Relaxed point defects in PbZrO4 (I41/a)

Each is one defect in a periodic cell, named by the atoms that it adds and removes. Nearby atoms may have rearranged, and its site needn't be the most stable one. Unless it was free, the lattice is the bulk crystal's, which may come from another functional.

One O vacancy (O63Pb16Zr16), relaxed in r2SCAN:
95
Lattice="-10.4177 0 0 0 -10.4177 0 15.6266 15.6266 10.763" pbc="T T T"
Zr -7.813 -2.702 0.006
Zr -2.419 -2.549 0.031
Pb -0.058 -5.29 0.086
Pb -5.14 -5.214 0.065
Pb 0.231 0.205 0.302
O -6.68 -6.377 0.977
O -1.649 -6.253 0.994
O -8.899 -4.241 0.971
O -3.766 -3.94 1.037
O -1.432 -1.055 1.032
O -4.035 1.281 1.002
O -6.544 -1.23 1.087
O 1.304 -6.875 1.59
O -7.074 1.403 1.643
O -3.987 -6.521 1.7
O -6.634 -3.86 1.741
O -1.401 -3.715 1.719
O 1.557 -1.645 1.75
O -3.775 -1.357 1.67
O -1.63 1.616 1.761
Pb -5.153 -2.632 2.532
Pb -5.321 2.45 2.498
Zr 2.56 -5.322 2.66
Zr -2.662 -5.186 2.703
Zr -2.572 -0.017 2.722
Pb 0.022 -2.629 2.804
Zr 2.717 -0.22 2.835
Pb -0.059 2.551 2.892
O 1.052 0.881 3.496
O 1.044 -4.245 3.647
O -4.132 -4.01 3.733
O -1.078 -1.115 3.716
O -4.144 1.156 3.691
O 3.944 3.771 3.664
O -1.212 4.072 3.71
O 4.147 -1.381 3.817
O 1.335 3.821 4.312
O -1.497 -4.014 4.391
O 1.487 -1.362 4.416
O -3.633 -1.136 4.41
O 3.679 0.977 4.424
O -1.405 1.238 4.422
O -3.751 4.082 4.361
O 3.588 6.087 4.413
Zr 0.037 -0.071 5.388
Zr 5.257 -0.056 5.392
Pb 2.718 2.628 5.363
Pb 7.801 2.677 5.383
Zr -0.029 5.178 5.397
Zr 5.217 5.187 5.377
Pb 2.666 7.657 5.467
Pb 7.746 7.747 5.474
O 1.318 1.382 6.304
O 6.55 1.353 6.4
O -1.058 3.643 6.394
O 4.205 3.649 6.381
O 1.022 6.697 6.351
O 6.225 6.67 6.416
O 9.201 8.943 6.402
O 3.985 8.945 6.455
O 1.317 4.028 7.016
O 6.516 4.007 7.042
O 9.442 1.041 7.127
O 4.211 1.081 7.109
O 3.906 6.346 7.053
O 9.122 6.315 7.07
O 6.357 9.212 7.063
O 1.132 9.252 7.078
Pb 7.825 10.416 7.94
Pb 2.632 10.41 7.954
Zr 5.305 2.581 8.127
Zr 10.531 2.557 8.064
Zr 5.132 7.792 8.132
Zr 10.377 7.792 8.064
Pb 2.638 5.156 8.228
Pb 7.797 5.152 8.234
O 3.843 3.705 9.073
O 9.162 3.823 9.114
O 11.799 6.593 9.064
O 6.681 6.705 9.089
O 3.685 9.018 9.118
O 8.862 8.961 9.068
O 6.851 11.884 9.062
O 12.022 11.851 9.052
O 11.73 3.812 9.737
O 3.971 6.618 9.742
O 6.257 8.982 9.718
O 6.521 3.833 9.77
O 9.229 6.616 9.765
O 11.456 8.915 9.753
O 4.261 11.913 9.827
O 9.437 11.915 9.827
Zr 7.825 7.925 10.639
Pb 10.407 5.123 10.671
Zr 12.999 7.804 10.727
